Relaxed crystal structures

PtSnS3 (Pnma), relaxed in HSE06+D3:
{"group": "Pnma", "cell": {"a": 8.145, "b": 3.627, "c": 13.125}, "sites": [["Pt", "4c", 0.165, 0.25, 0.0523], ["Sn", "4c", -0.0216, 0.25, 0.673], ["S", "4c", 0.0084, 0.25, 0.8993], ["S", "4c", 0.1685, 0.25, 0.4995], ["S", "4c", 0.2999, 0.25, 0.2109]]}

Al2SnAs2 (Pnma), relaxed in HSE06+D3:
{"group": "Pnma", "cell": {"a": 20.579, "b": 4.096, "c": 5.748}, "sites": [["Sn", "4c", 0.0041, 0.25, 0.1553], ["Al", "4c", 0.1087, 0.25, 0.4192], ["As", "4c", 0.203, 0.25, 0.1603], ["Al", "4c", 0.297, 0.25, 0.4225], ["As", "4c", 0.3887, 0.25, 0.1544]]}

SnSi4 (Pnma), relaxed in HSE06+D3:
{"group": "Pnma", "cell": {"a": 19.773, "b": 3.95, "c": 5.617}, "sites": [["Si", "4c", -0.0033, 0.25, 0.114], ["Sn", "4c", 0.1012, 0.25, 0.3845], ["Si", "4c", 0.2067, 0.25, 0.1168], ["Si", "4c", 0.2974, 0.25, 0.3844], ["Si", "4c", 0.3974, 0.25, 0.1651]]}

GaAlSnSb2 (Pnma), relaxed in HSE06+D3:
{"group": "Pnma", "cell": {"a": 21.747, "b": 4.37, "c": 6.098}, "sites": [["Sn", "4c", 0.0052, 0.25, 0.1356], ["Ga", "4c", 0.1021, 0.25, 0.3871], ["Sb", "4c", 0.201, 0.25, 0.1373], ["Al", "4c", 0.2988, 0.25, 0.3944], ["Sb", "4c", 0.3948, 0.25, 0.1291]]}
